Relaxed structures from a DFT study of a single Ir adatom on Ir(111) under 3% of biaxial tension

They can include metastable forms and reference structures, such as a clean host or a free molecule. Learned potentials proposed many of the starting structures, and made any amorphous part.

A clean slab (Ir64), relaxed in r2SCAN+rVV10 with the first 32 atoms held:
64
Lattice="11.1695 0 0 5.5848 9.6731 0 0 0 22.1" pbc="T T F"
Ir 1.396 0.806 2
Ir 4.189 0.806 2
Ir 6.981 0.806 2
Ir 9.773 0.806 2
Ir 2.792 3.224 2
Ir 5.585 3.224 2
Ir 8.377 3.224 2
Ir 11.169 3.224 2
Ir 4.189 5.643 2
Ir 6.981 5.643 2
Ir 9.773 5.643 2
Ir 12.566 5.643 2
Ir 5.585 8.061 2
Ir 8.377 8.061 2
Ir 11.169 8.061 2
Ir 13.962 8.061 2
Ir 2.792 1.612 4.214
Ir 5.585 1.612 4.214
Ir 8.377 1.612 4.214
Ir 11.169 1.612 4.214
Ir 4.189 4.03 4.214
Ir 6.981 4.03 4.214
Ir 9.773 4.03 4.214
Ir 12.566 4.03 4.214
Ir 5.585 6.449 4.214
Ir 8.377 6.449 4.214
Ir 11.169 6.449 4.214
Ir 13.962 6.449 4.214
Ir 6.981 8.867 4.214
Ir 9.773 8.867 4.214
Ir 12.566 8.867 4.214
Ir 15.358 8.867 4.214
Ir 0 0 6.354
Ir 2.792 0 6.354
Ir 5.585 0 6.354
Ir 8.377 0 6.354
Ir 1.396 2.418 6.354
Ir 4.189 2.418 6.354
Ir 6.981 2.418 6.354
Ir 9.773 2.418 6.354
Ir 2.792 4.837 6.354
Ir 5.585 4.837 6.354
Ir 8.377 4.837 6.354
Ir 11.169 4.837 6.354
Ir 4.189 7.255 6.354
Ir 6.981 7.255 6.354
Ir 9.773 7.255 6.354
Ir 12.566 7.255 6.354
Ir 1.396 0.806 8.491
Ir 4.189 0.806 8.491
Ir 6.981 0.806 8.491
Ir 9.773 0.806 8.491
Ir 2.792 3.224 8.491
Ir 5.585 3.224 8.491
Ir 8.377 3.224 8.491
Ir 11.169 3.224 8.491
Ir 4.189 5.643 8.491
Ir 6.981 5.643 8.491
Ir 9.773 5.643 8.491
Ir 12.566 5.643 8.491
Ir 5.585 8.061 8.491
Ir 8.377 8.061 8.491
Ir 11.169 8.061 8.491
Ir 13.962 8.061 8.491

A clean slab (Ir64), relaxed in PBEsol with the first 32 atoms held:
64
Lattice="11.159 0 0 5.5795 9.664 0 0 0 22.0792" pbc="T T F"
Ir 1.395 0.805 1.998
Ir 4.185 0.805 1.998
Ir 6.974 0.805 1.998
Ir 9.764 0.805 1.998
Ir 2.79 3.221 1.998
Ir 5.58 3.221 1.998
Ir 8.369 3.221 1.998
Ir 11.159 3.221 1.998
Ir 4.185 5.637 1.998
Ir 6.974 5.637 1.998
Ir 9.764 5.637 1.998
Ir 12.554 5.637 1.998
Ir 5.58 8.053 1.998
Ir 8.369 8.053 1.998
Ir 11.159 8.053 1.998
Ir 13.949 8.053 1.998
Ir 2.79 1.611 4.21
Ir 5.58 1.611 4.21
Ir 8.369 1.611 4.21
Ir 11.159 1.611 4.21
Ir 4.185 4.027 4.21
Ir 6.974 4.027 4.21
Ir 9.764 4.027 4.21
Ir 12.554 4.027 4.21
Ir 5.58 6.443 4.21
Ir 8.369 6.443 4.21
Ir 11.159 6.443 4.21
Ir 13.949 6.443 4.21
Ir 6.974 8.859 4.21
Ir 9.764 8.859 4.21
Ir 12.554 8.859 4.21
Ir 15.344 8.859 4.21
Ir 0 0 6.349
Ir 2.79 0 6.349
Ir 5.58 0 6.349
Ir 8.369 0 6.349
Ir 1.395 2.416 6.349
Ir 4.185 2.416 6.349
Ir 6.974 2.416 6.349
Ir 9.764 2.416 6.349
Ir 2.79 4.832 6.349
Ir 5.58 4.832 6.349
Ir 8.369 4.832 6.349
Ir 11.159 4.832 6.349
Ir 4.185 7.248 6.349
Ir 6.974 7.248 6.349
Ir 9.764 7.248 6.349
Ir 12.554 7.248 6.349
Ir 1.395 0.805 8.48
Ir 4.185 0.805 8.48
Ir 6.974 0.805 8.48
Ir 9.764 0.805 8.48
Ir 2.79 3.221 8.48
Ir 5.58 3.221 8.48
Ir 8.369 3.221 8.48
Ir 11.159 3.221 8.48
Ir 4.185 5.637 8.48
Ir 6.974 5.637 8.48
Ir 9.764 5.637 8.48
Ir 12.554 5.637 8.48
Ir 5.58 8.053 8.48
Ir 8.369 8.053 8.48
Ir 11.159 8.053 8.48
Ir 13.949 8.053 8.48

A clean slab (Ir64), relaxed in RPBE with the first 32 atoms held:
64
Lattice="11.3222 0 0 5.6611 9.8053 0 0 0 22.4021" pbc="T T F"
Ir 1.415 0.817 2.027
Ir 4.246 0.817 2.027
Ir 7.076 0.817 2.027
Ir 9.907 0.817 2.027
Ir 2.83 3.268 2.027
Ir 5.661 3.268 2.027
Ir 8.492 3.268 2.027
Ir 11.322 3.268 2.027
Ir 4.246 5.72 2.027
Ir 7.076 5.72 2.027
Ir 9.907 5.72 2.027
Ir 12.738 5.72 2.027
Ir 5.661 8.171 2.027
Ir 8.492 8.171 2.027
Ir 11.322 8.171 2.027
Ir 14.153 8.171 2.027
Ir 2.83 1.634 4.271
Ir 5.661 1.634 4.271
Ir 8.492 1.634 4.271
Ir 11.322 1.634 4.271
Ir 4.246 4.085 4.271
Ir 7.076 4.085 4.271
Ir 9.907 4.085 4.271
Ir 12.738 4.085 4.271
Ir 5.661 6.537 4.271
Ir 8.492 6.537 4.271
Ir 11.322 6.537 4.271
Ir 14.153 6.537 4.271
Ir 7.076 8.988 4.271
Ir 9.907 8.988 4.271
Ir 12.738 8.988 4.271
Ir 15.568 8.988 4.271
Ir 0 0 6.438
Ir 2.831 0 6.438
Ir 5.661 0 6.438
Ir 8.492 0 6.438
Ir 1.415 2.451 6.438
Ir 4.246 2.451 6.438
Ir 7.076 2.451 6.438
Ir 9.907 2.451 6.438
Ir 2.83 4.903 6.438
Ir 5.661 4.903 6.438
Ir 8.492 4.903 6.438
Ir 11.322 4.903 6.438
Ir 4.246 7.354 6.438
Ir 7.076 7.354 6.438
Ir 9.907 7.354 6.438
Ir 12.738 7.354 6.438
Ir 1.415 0.817 8.603
Ir 4.246 0.817 8.603
Ir 7.076 0.817 8.603
Ir 9.907 0.817 8.603
Ir 2.83 3.268 8.603
Ir 5.661 3.268 8.603
Ir 8.492 3.268 8.603
Ir 11.322 3.268 8.603
Ir 4.246 5.72 8.603
Ir 7.076 5.72 8.603
Ir 9.907 5.72 8.603
Ir 12.738 5.72 8.603
Ir 5.661 8.171 8.603
Ir 8.492 8.171 8.603
Ir 11.322 8.171 8.603
Ir 14.153 8.171 8.603
